Relaxed surfaces of MgSc2O4 (Fd-3m)

Miller indices refer to the conventional cell with roughly a = 8.7 Å. A slab's termination, or an adsorbate's site, needn't be the most stable one. Unless it was free, the lattice is the bulk crystal's, which may come from another functional.

A (100) slab (12 Mg, 48 O and 24 Sc atoms), relaxed in PBEsol with the first 30 atoms held:
84
Lattice="6.1667 0 0 0 12.3335 0 0 0 27.9816" pbc="T T F"
Mg 3.083 1.542 11.811
Mg 3.083 7.708 11.811
O 0 3.196 12.821
O 0 6.054 12.821
O 0 9.363 12.821
O 0 12.221 12.821
Sc 1.542 4.625 12.901
Sc 4.625 4.625 12.901
Sc 1.542 10.792 12.901
Sc 4.625 10.792 12.901
O 3.083 3.196 12.98
O 3.083 6.054 12.98
O 3.083 9.363 12.98
O 3.083 12.221 12.98
Mg 0 1.542 13.991
Mg 0 7.708 13.991
O 1.654 4.625 15.001
O 4.512 4.625 15.001
O 1.654 10.792 15.001
O 4.512 10.792 15.001
Sc 3.083 0 15.081
Sc 3.083 3.083 15.081
Sc 3.083 6.167 15.081
Sc 3.083 9.25 15.081
O 1.654 1.542 15.161
O 4.512 1.542 15.161
O 1.654 7.708 15.161
O 4.512 7.708 15.161
Mg 0 4.625 16.171
Mg 0 10.792 16.171
Mg 1.176 10.792 8.407
O 3.094 2.838 8.537
O 3.094 6.412 8.537
O 2.882 9.272 8.482
O 2.882 12.311 8.482
O 0.013 0.047 8.639
Sc 4.532 1.444 8.631
Sc 1.565 1.582 8.642
Sc 1.565 7.668 8.642
Sc 4.532 7.806 8.631
O 0.013 9.203 8.639
O 6.083 2.728 8.658
O 6.083 6.522 8.658
Mg 3.081 4.625 9.481
Mg 3.361 10.792 9.672
O 4.701 1.466 10.649
O 4.701 7.784 10.649
O 1.428 1.558 10.676
Sc 6.126 3.116 10.652
Sc 6.126 6.134 10.652
O 1.428 7.692 10.676
O 1.475 10.792 10.695
Sc 0.033 0.031 10.754
O 1.396 4.625 10.755
O 4.702 4.625 10.785
Sc 0.033 9.219 10.754
O 4.836 10.792 10.866
O 3.083 0.069 17.177
Sc 1.548 1.498 17.247
Sc 4.618 1.497 17.247
O 3.083 2.851 17.214
O 3.083 6.399 17.215
Sc 1.548 7.752 17.247
Sc 4.618 7.753 17.247
O 3.083 9.181 17.177
O 0 2.977 17.299
O 0 6.273 17.299
O 0 0.079 17.369
O 0 9.171 17.369
Mg 3.084 10.792 18.479
Mg 3.083 3.164 19.238
Mg 3.083 6.087 19.239
O 1.406 1.7 19.329
O 4.761 1.7 19.329
Sc 0 3.168 19.292
Sc 0 6.082 19.292
O 1.406 7.55 19.329
O 4.761 7.55 19.329
Sc 0 9.304 19.383
Sc 0 12.279 19.383
O 1.341 10.792 19.485
O 4.826 10.792 19.485
O 1.54 4.625 19.553
O 4.626 4.625 19.553

A (100) slab (12 Mg, 48 O and 24 Sc atoms), relaxed in PBEsol:
84
Lattice="8.7211 0 0 0 8.7211 0 0 0 27.9816" pbc="T T F"
Mg 1.818 8.366 8.427
O 2.024 2.09 8.469
O 0.129 4.21 8.505
O 6.384 6.677 8.505
O 4.263 8.571 8.464
O 8.612 0.085 8.588
Sc 8.675 2.231 8.628
Sc 2.131 4.233 8.61
O 2.258 6.439 8.591
Sc 4.403 6.502 8.622
Sc 6.407 8.679 8.606
O 6.669 1.962 8.674
O 4.135 4.495 8.668
Mg 7.618 5.443 9.472
Mg 3.455 1.278 9.591
O 6.555 0.054 10.631
O 2.231 4.379 10.636
O 2.062 8.614 10.583
O 8.626 2.075 10.664
Sc 6.534 2.203 10.678
Sc 4.383 4.361 10.669
O 4.252 6.45 10.656
Sc 2.137 6.465 10.701
Sc 8.638 8.678 10.696
O 4.465 2.297 10.85
O 6.468 4.29 10.773
O 0.055 6.599 10.778
Mg 1.062 3.245 11.818
Mg 5.426 7.601 11.807
Sc 2.177 0.018 12.827
O 6.461 2.264 12.822
O 4.438 4.29 12.816
O 2.096 6.632 12.779
O 0.082 8.644 12.775
O 4.256 0.088 12.921
Sc 4.371 2.212 12.919
Sc 6.54 4.366 12.861
Sc 8.708 6.535 12.876
O 2.248 2.097 12.992
O 8.644 4.439 12.964
O 6.621 6.461 12.96
Mg 7.628 1.084 13.964
Mg 3.257 5.445 13.964
O 2.248 0.072 14.936
O 4.256 2.08 15.007
O 6.621 4.428 14.968
O 8.644 6.45 14.964
Sc 4.371 8.678 15.009
Sc 2.177 2.151 15.101
O 2.096 4.257 15.149
Sc 8.708 4.354 15.052
Sc 6.54 6.523 15.067
O 4.438 6.6 15.112
O 6.461 8.625 15.106
O 0.082 2.246 15.153
Mg 5.426 3.289 16.121
Mg 1.062 7.644 16.11
O 0.055 4.29 17.149
O 4.465 8.593 17.078
Sc 8.638 2.211 17.232
Sc 2.137 4.424 17.227
O 6.468 6.599 17.155
O 8.626 0.093 17.264
O 6.555 2.114 17.297
O 2.062 2.276 17.345
O 4.252 4.44 17.272
O 2.231 6.51 17.292
Sc 4.383 6.529 17.259
Sc 6.534 8.686 17.25
Mg 3.455 0.89 18.337
Mg 7.618 5.446 18.456
O 6.669 0.206 19.254
O 8.612 2.083 19.34
Sc 6.407 2.21 19.322
Sc 4.403 4.388 19.306
O 2.258 4.45 19.337
O 4.135 6.394 19.26
Sc 2.131 6.657 19.318
Sc 8.675 8.659 19.3
O 6.384 4.213 19.423
O 0.129 6.679 19.423
O 2.024 0.078 19.459
O 4.263 2.318 19.464
Mg 1.818 2.523 19.501

A (100) slab (6 Mg, 24 O and 12 Sc atoms), relaxed in PBEsol with the first 14 atoms held:
42
Lattice="6.1667 0 0 0 6.1667 0 0 0 26.9712" pbc="T T F"
Mg 4.625 3.083 11.811
O 0.113 0 12.821
O 2.971 0 12.821
Sc 1.542 1.542 12.901
Sc 1.542 4.625 12.901
O 0.113 3.083 12.98
O 2.971 3.083 12.98
Mg 4.625 0 13.991
O 1.542 1.654 15.001
O 1.542 4.512 15.001
Sc 0 3.083 15.081
Sc 3.083 3.083 15.081
O 4.625 1.654 15.161
O 4.625 4.512 15.161
Mg 1.542 0 7.896
O 3.227 3.083 8.48
O 6.023 3.083 8.48
O 3.291 0 8.554
O 5.959 0 8.554
Sc 4.625 1.635 8.635
Sc 4.625 4.532 8.635
Mg 1.542 3.083 9.588
O 4.625 1.437 10.625
O 4.625 4.73 10.625
O 1.542 1.388 10.699
O 1.542 4.778 10.699
Sc 0 0 10.785
Sc 3.084 0 10.785
Mg 1.542 0 16.246
O 3.174 3.083 17.126
O 6.076 3.083 17.126
O 3.203 0 17.295
O 6.047 0 17.295
Sc 4.625 1.557 17.333
Sc 4.625 4.61 17.333
Mg 1.542 3.083 18.454
O 4.625 1.298 19.312
O 4.625 4.868 19.312
Sc 0.068 0 19.36
Sc 3.016 0 19.36
O 1.542 1.37 19.415
O 1.542 4.796 19.415

A (311) slab (8 Mg, 32 O and 16 Sc atoms), relaxed in PBEsol with the first 22 atoms held:
56
Lattice="6.1667 0 0 -3.0834 10.2264 0 0 0 25.418" pbc="T T F"
Sc 0 2.789 10.809
Sc 3.083 2.789 10.809
Sc 1.542 7.902 10.809
Mg -1.542 6.043 11.138
O 1.542 4.116 11.346
O 4.625 4.048 11.49
O 0.113 9.263 11.539
O 2.971 9.263 11.539
Sc 4.625 0.465 12.124
O -0.113 1.893 12.709
O 3.196 1.893 12.709
O 1.542 7.109 12.757
O -1.542 7.041 12.901
Mg 1.542 5.113 13.11
Sc 4.625 3.254 13.439
Sc 0 8.367 13.439
Sc 3.083 8.367 13.439
Mg 1.542 1.395 13.767
O 1.542 9.694 13.976
O -1.542 9.626 14.12
O -0.113 4.614 14.168
O 3.196 4.614 14.168
O 3.093 1.207 7.394
O -1.545 6.232 7.559
O 1.558 6.246 7.744
Sc 1.769 2.246 8.158
Mg 4.655 4.42 8.18
Sc -0.053 7.403 8.223
Sc 3.153 7.432 8.257
Mg 4.048 0.321 8.764
O 0.155 3.604 8.78
O -1.503 8.736 8.764
O 1.542 8.712 8.832
O 2.98 3.693 8.873
Sc 1.528 5.127 9.415
O 1.596 1.487 10.014
O 0.092 6.509 10.054
O 2.984 6.525 10.066
O 4.623 1.478 10.253
Mg -1.581 9.697 10.5
Sc -1.483 5.995 14.83
O -0.1 7.514 15.337
O 3.225 7.482 15.306
O 4.53 2.446 15.354
O 1.504 2.338 15.555
Mg 4.512 0.48 15.839
Sc 2.981 3.806 15.988
Sc -1.534 8.923 16.037
Mg 1.57 6.804 16.052
Sc -0.054 3.722 16.346
O 4.517 4.983 16.52
O 1.512 5.001 16.568
O 3.115 10.06 16.673
O -0.249 10.212 16.808
Sc 1.242 1.247 17.259
O 0.206 2.664 17.937

A (310) slab (16 Mg, 64 O and 32 Sc atoms), relaxed in PBEsol with the first 42 atoms held:
112
Lattice="8.7211 0 0 0 13.7893 0 0 0 25.3932" pbc="T T F"
O 4.281 2.018 10.847
O 0.08 8.913 10.847
Sc 2.18 2.068 10.948
Mg 3.27 5.516 10.948
Sc 2.18 8.963 10.948
Mg 1.09 12.41 10.948
O 0.08 2.119 11.049
O 4.281 9.013 11.049
Sc 0 4.137 11.637
O 6.621 4.238 11.587
Sc 4.361 11.031 11.637
O 6.461 11.132 11.587
O 2.101 4.036 11.688
O 2.26 10.931 11.688
O 8.641 6.155 12.226
O 4.44 13.049 12.226
Mg 5.451 2.758 12.327
Sc 6.541 6.205 12.327
Mg 7.631 9.652 12.327
Sc 6.541 13.1 12.327
O 4.44 6.256 12.428
O 8.641 13.15 12.428
Sc 0 1.379 13.016
O 2.101 1.48 12.966
Sc 4.361 8.274 13.016
O 2.26 8.374 12.966
O 6.621 1.278 13.067
O 6.461 8.173 13.067
O 0.08 3.397 13.605
O 4.281 10.292 13.605
Mg 3.27 0 13.706
Sc 2.18 3.447 13.706
Mg 1.09 6.895 13.706
Sc 2.18 10.342 13.706
O 4.281 3.498 13.806
O 0.08 10.392 13.806
O 6.461 5.617 14.345
O 6.621 12.511 14.345
O 2.26 5.415 14.445
Sc 4.361 5.516 14.395
O 2.101 12.309 14.445
Sc 0 12.41 14.395
O 6.227 5.25 7.521
O 2.385 5.682 7.458
O 6.855 12.145 7.521
O 1.976 12.577 7.458
Sc 4.422 5.811 7.655
Sc 8.659 12.706 7.655
O 0.144 0.757 8.197
O 4.217 7.651 8.197
Sc 2.178 0.652 8.251
Sc 2.183 7.547 8.251
O 4.179 0.829 8.375
Mg 1.404 4.358 8.447
O 0.182 7.724 8.375
Mg 2.957 11.253 8.447
O 2.288 2.693 8.922
O 2.072 9.587 8.922
Sc 4.484 2.715 8.978
Sc 8.598 9.61 8.978
O 6.422 2.795 9.069
O 6.66 9.69 9.069
Sc 6.599 4.757 9.348
Sc 6.482 11.652 9.348
O 4.384 4.789 9.443
O 8.698 11.683 9.443
Mg 7.606 1.368 9.562
Mg 5.476 8.263 9.562
O 8.705 4.878 9.677
O 4.376 11.772 9.677
Sc 4.421 0.004 10.192
O 2.257 0.095 10.231
Sc 8.661 6.899 10.192
O 2.103 6.99 10.231
O 6.614 6.772 10.344
O 6.467 13.666 10.344
Sc 6.47 0.686 14.992
Sc 6.611 7.581 14.992
O 8.615 0.578 15.133
Mg 7.67 4.192 15.069
O 4.467 7.472 15.133
Mg 5.412 11.087 15.069
O 4.4 0.801 15.206
O 8.682 7.696 15.206
O 6.533 2.696 15.838
O 2.299 2.941 15.797
O 6.549 9.591 15.838
O 2.061 9.835 15.797
Sc 4.384 2.848 15.891
Sc 8.697 9.743 15.891
O 4.203 4.837 16.419
Sc 2.045 4.932 16.376
O 0.157 11.731 16.419
Sc 2.316 11.826 16.376
Mg 1.251 1.492 16.513
O 0.065 4.972 16.541
Mg 3.11 8.387 16.513
O 4.296 11.867 16.541
Sc 4.309 0.056 17.081
O 6.426 0.097 17.064
O 2.093 6.786 17.142
Sc 0.052 6.951 17.081
O 6.656 6.992 17.064
O 2.268 13.681 17.142
Mg 4.756 6.514 17.211
Mg 8.326 13.409 17.211
O 4.691 1.981 17.736
Sc 6.731 1.998 17.675
Sc 6.351 8.893 17.675
O 8.391 8.876 17.736
O 8.586 1.441 17.909
O 4.496 8.336 17.909

A (210) slab (12 Mg, 48 O and 24 Sc atoms), relaxed in PBEsol with the first 34 atoms held:
84
Lattice="8.7211 0 0 -4.3605 9.7505 0 0 0 26.7432" pbc="T T F"
O 0.08 8.74 11.279
O 2.101 3.793 11.422
Sc 0 3.9 11.386
O 6.621 4.007 11.35
Sc 2.18 8.775 11.386
O 4.281 8.811 11.493
Mg 5.451 2.438 11.873
O 2.101 1.082 12.325
O -0.08 5.815 12.254
O 6.621 0.868 12.397
Sc 0 0.975 12.361
Sc -2.18 5.85 12.361
O 4.44 5.886 12.468
Mg -1.09 9.263 12.848
O 0.08 2.889 13.229
Sc 2.18 2.925 13.336
Sc 4.361 7.8 13.336
O 2.26 7.907 13.3
O 4.281 2.961 13.443
O -2.26 7.693 13.372
Mg 1.09 6.338 13.823
O 4.281 9.715 14.204
Sc 6.541 0 14.311
O 2.26 4.768 14.347
Sc 4.361 4.875 14.311
O 6.461 4.982 14.275
O 4.44 0.036 14.418
Mg -1.09 3.413 14.799
O 4.44 6.79 15.179
O 6.461 1.843 15.322
Sc 4.361 1.95 15.286
O 2.26 2.057 15.25
Sc -2.18 6.825 15.286
O -0.08 6.861 15.393
O -2.468 5.642 7.445
O 2.452 6.056 7.442
Sc 4.465 6.23 7.664
Mg 1.463 4.622 8.259
O 6.321 2.948 8.495
O 2.401 2.96 8.499
Sc 2.18 7.766 8.518
O 4.229 7.956 8.46
Sc 4.368 3.123 8.744
O 0.179 7.886 8.657
Sc -2.064 4.898 9.167
Mg 7.331 1.572 9.311
O 4.441 4.981 9.364
O 2.282 0.079 9.535
O -0.01 4.906 9.507
Sc -0.128 9.632 9.532
O 2.028 9.664 9.46
Mg -3.234 8.308 9.935
Sc 2.117 1.902 10.281
O 4.278 1.909 10.295
O -2.077 6.698 10.418
Sc -0.032 6.813 10.388
O 2.114 6.92 10.367
O 0.056 1.99 10.514
Mg 3.268 5.382 10.97
Mg 1.055 0.535 15.797
O 4.25 3.81 16.232
Sc 2.087 3.916 16.197
O -2.193 8.694 16.303
O 2.097 8.908 16.261
O 0.024 3.998 16.373
Sc -0.014 8.79 16.362
Mg 3.289 7.348 16.772
O 4.514 0.982 17.158
Sc 6.681 1.052 17.173
O 2.132 5.765 17.247
O -2.104 5.997 17.222
O -0.069 1.145 17.309
Sc 0 5.966 17.398
Mg 5.547 4.488 17.79
Sc -0.078 3.014 18.136
O 2.051 3.048 18.107
Sc -2.468 7.799 18.085
O -0.336 7.811 18.096
Mg 3.924 2.472 18.249
O 6.607 2.81 18.154
O 4.419 7.518 18.329
Sc 2.389 4.877 18.999
O 0.345 4.812 19.068
O 4.194 4.166 19.171
